Relaxed structures: Fm-3m ErSb(100) on Pnma Sr2Ge(001)

7 cells of ErSb(100) on 3 of Sr2Ge(001), with [01-3] along [1-10]; the film is strained by +0.3% and −4.9% in the plane and +0.5% along its normal. The learned potential PET-MAD placed the film on the substrate, for up to three pairs of terminations. DFT then relaxed up to 6 Å on each side of the interface, with the rest of the substrate held and the rest of the film rigid, and the same atoms of each slab alone.

The interface (28 Er, 30 Ge, 28 Sb and 60 Sr atoms), relaxed in r2SCAN+rVV10:
146
Lattice="5.1402 8.1103 0 -10.2805 8.1103 0 0 0 48" pbc="T T F"
Sr -1.284 3.68 6.667
Sr -6.424 11.79 6.667
Sr -1.284 11.79 6.667
Sr -3.863 7.034 7.309
Sr 1.278 7.034 7.309
Sr -3.863 15.145 7.309
Ge 1.282 2.035 7.465
Ge -3.858 10.145 7.465
Ge 1.282 10.145 7.465
Sr -1.289 1.112 9.066
Ge -6.433 6.03 9.105
Ge -1.293 6.03 9.105
Sr -6.429 9.222 9.066
Sr -1.289 9.222 9.066
Ge -6.433 14.14 9.105
Sr -3.858 3.962 9.915
Sr 1.282 3.962 9.915
Sr -3.858 12.072 9.915
Sr -8.995 7.959 11.355
Sr -3.855 7.959 11.355
Sr 1.285 7.959 11.355
Ge -1.285 2.056 12.057
Ge -6.425 10.166 12.057
Ge -1.285 10.166 12.057
Sr -6.425 5.287 12.279
Sr -1.285 5.287 12.279
Sr -6.425 13.398 12.279
Sr 1.285 2.823 13.784
Sr -3.855 10.933 13.784
Sr 1.285 10.933 13.784
Ge -3.855 6.054 14.006
Ge 1.285 6.054 14.006
Ge -3.855 14.164 14.006
Sr -6.425 8.261 14.708
Sr -1.285 8.261 14.708
Sr 3.855 8.261 14.708
Sr -1.285 4.206 16.14
Sr -6.425 12.316 16.14
Sr -1.285 12.316 16.14
Ge -8.995 10.109 16.842
Ge -3.855 10.109 16.842
Ge 1.285 10.109 16.842
Sr -3.855 6.878 17.063
Sr 1.285 6.878 17.063
Sr -3.855 14.988 17.063
Sr -1.285 1.232 18.569
Sr -6.425 9.343 18.569
Sr -1.285 9.343 18.569
Ge -6.425 6.111 18.79
Ge -1.285 6.111 18.79
Ge 3.855 6.111 18.79
Sr -3.855 3.904 19.493
Sr 1.285 3.904 19.493
Sr -3.855 12.015 19.493
Sr -8.995 7.959 20.924
Sr -3.855 7.959 20.924
Sr 1.285 7.959 20.924
Ge -1.285 2.056 21.626
Ge -6.425 10.166 21.626
Ge -1.285 10.166 21.626
Sr -6.425 5.287 21.848
Sr -1.285 5.287 21.848
Sr -6.425 13.398 21.848
Sr 1.285 2.823 23.353
Sr -3.855 10.933 23.353
Sr 1.285 10.933 23.353
Ge -3.855 6.054 23.575
Ge 1.285 6.054 23.575
Ge -3.855 14.164 23.575
Sr -6.433 8.243 24.307
Sr -1.262 8.22 24.273
Sr 3.839 8.261 24.286
Sr -1.284 12.261 25.625
Sr -6.424 12.187 25.75
Sr -1.248 4.116 25.752
Ge -3.85 10.114 26.424
Ge 1.379 10.056 26.427
Ge -8.992 10.125 26.48
Sr -3.842 6.997 26.592
Sr -3.871 15.086 26.631
Sr 1.317 6.92 26.653
Ge -6.44 5.979 28.143
Sr -1.231 9.249 28.247
Ge -1.333 6.071 28.283
Ge -6.389 14.006 28.362
Sr -1.212 1.008 28.467
Sr -6.349 9.157 28.481
Sr -3.832 4.188 28.731
Sr -3.723 12.288 28.79
Sr 1.322 4.214 28.929
Er -1.894 6.602 31.196
Er -6.372 13.713 31.365
Sb -4.901 7.264 31.507
Sb -7.146 10.715 31.523
Sb -1.258 9.609 31.558
Sb -2.726 3.72 31.743
Sb 4.644 8.485 31.699
Sb 0.975 6.062 31.769
Er -7.837 7.786 31.917
Sb -3.486 13.013 31.884
Er 1.666 8.959 32.01
Er -0.566 12.508 31.976
Er -4.202 10.1 32.057
Er 0.208 3.205 32.167
Sb -1.982 6.67 34.782
Er -4.89 7.241 34.81
Er -1.257 9.537 34.843
Er -7.116 10.747 34.836
Sb -6.401 13.622 34.814
Er -2.729 3.805 34.873
Er 0.95 6.094 34.859
Sb -7.845 7.837 34.907
Er 4.623 8.371 34.852
Sb 1.682 8.993 34.946
Sb -0.528 12.461 34.934
Er -3.487 13.057 34.903
Sb 0.216 3.183 35.026
Sb -4.19 10.139 34.968
Sb -2.723 3.772 37.909
Sb 0.948 6.089 37.909
Sb -4.926 7.248 37.909
Sb 4.62 8.406 37.909
Sb -1.255 9.565 37.909
Sb -7.129 10.724 37.909
Sb -3.458 13.041 37.909
Er 0.214 3.192 38.005
Er -1.989 6.668 38.005
Er -7.864 7.826 38.005
Er 1.683 8.985 38.005
Er -4.192 10.143 38.005
Er -0.52 12.461 38.005
Er -6.395 13.619 38.005
Er -2.726 3.772 40.914
Er 0.945 6.089 40.914
Er -4.929 7.248 40.914
Er 4.617 8.407 40.914
Er -1.258 9.565 40.914
Er -7.132 10.724 40.914
Er -3.461 13.041 40.914
Sb 0.212 3.193 41.224
Sb -1.991 6.668 41.224
Sb -7.865 7.827 41.224
Sb 1.681 8.986 41.224
Sb -4.194 10.144 41.224
Sb -0.522 12.461 41.224
Sb -6.396 13.62 41.224

The strained slab of Fm-3m ErSb(100) alone (28 Er and 28 Sb atoms), relaxed in r2SCAN+rVV10:
56
Lattice="5.1402 8.1103 0 -10.2805 8.1103 0 0 0 23.04" pbc="T T F"
Sb -2.702 3.788 6.78
Sb 0.969 6.105 6.78
Sb -4.905 7.264 6.78
Sb 4.641 8.422 6.78
Sb -1.234 9.581 6.78
Sb -7.108 10.74 6.78
Sb -3.436 13.057 6.78
Er 0.235 3.209 7.061
Er -1.968 6.684 7.061
Er -7.842 7.843 7.061
Er 1.704 9.002 7.061
Er -4.171 10.16 7.061
Er -0.499 12.478 7.061
Er -6.374 13.636 7.061
Er -2.702 3.787 9.936
Er 0.97 6.104 9.937
Er -4.905 7.263 9.936
Er 4.641 8.421 9.936
Er -1.233 9.58 9.936
Er -7.108 10.739 9.936
Er -3.436 13.056 9.936
Sb 0.235 3.208 10.05
Sb -1.968 6.683 10.05
Sb 1.704 9.001 10.05
Sb -4.17 10.159 10.05
Sb -6.373 13.635 10.05
Sb -7.842 7.842 10.05
Sb -0.499 12.477 10.05
Sb -2.702 3.786 13.023
Sb 0.97 6.104 13.023
Sb -4.905 7.262 13.023
Sb 4.641 8.421 13.023
Sb -1.234 9.579 13.023
Sb -7.108 10.738 13.023
Sb -3.436 13.055 13.023
Er 0.235 3.206 13.119
Er -1.968 6.682 13.119
Er -7.842 7.841 13.119
Er 1.704 8.999 13.119
Er -4.171 10.158 13.119
Er -0.499 12.475 13.119
Er -6.374 13.634 13.119
Er -2.705 3.787 16.028
Er 0.967 6.104 16.028
Er -4.908 7.263 16.028
Er 4.638 8.421 16.028
Er -1.236 9.58 16.028
Er -7.111 10.738 16.028
Er -3.439 13.056 16.028
Sb 0.234 3.207 16.337
Sb -1.969 6.683 16.337
Sb -7.844 7.841 16.337
Sb 1.702 9 16.337
Sb -4.172 10.159 16.337
Sb -0.501 12.476 16.337
Sb -6.375 13.634 16.337
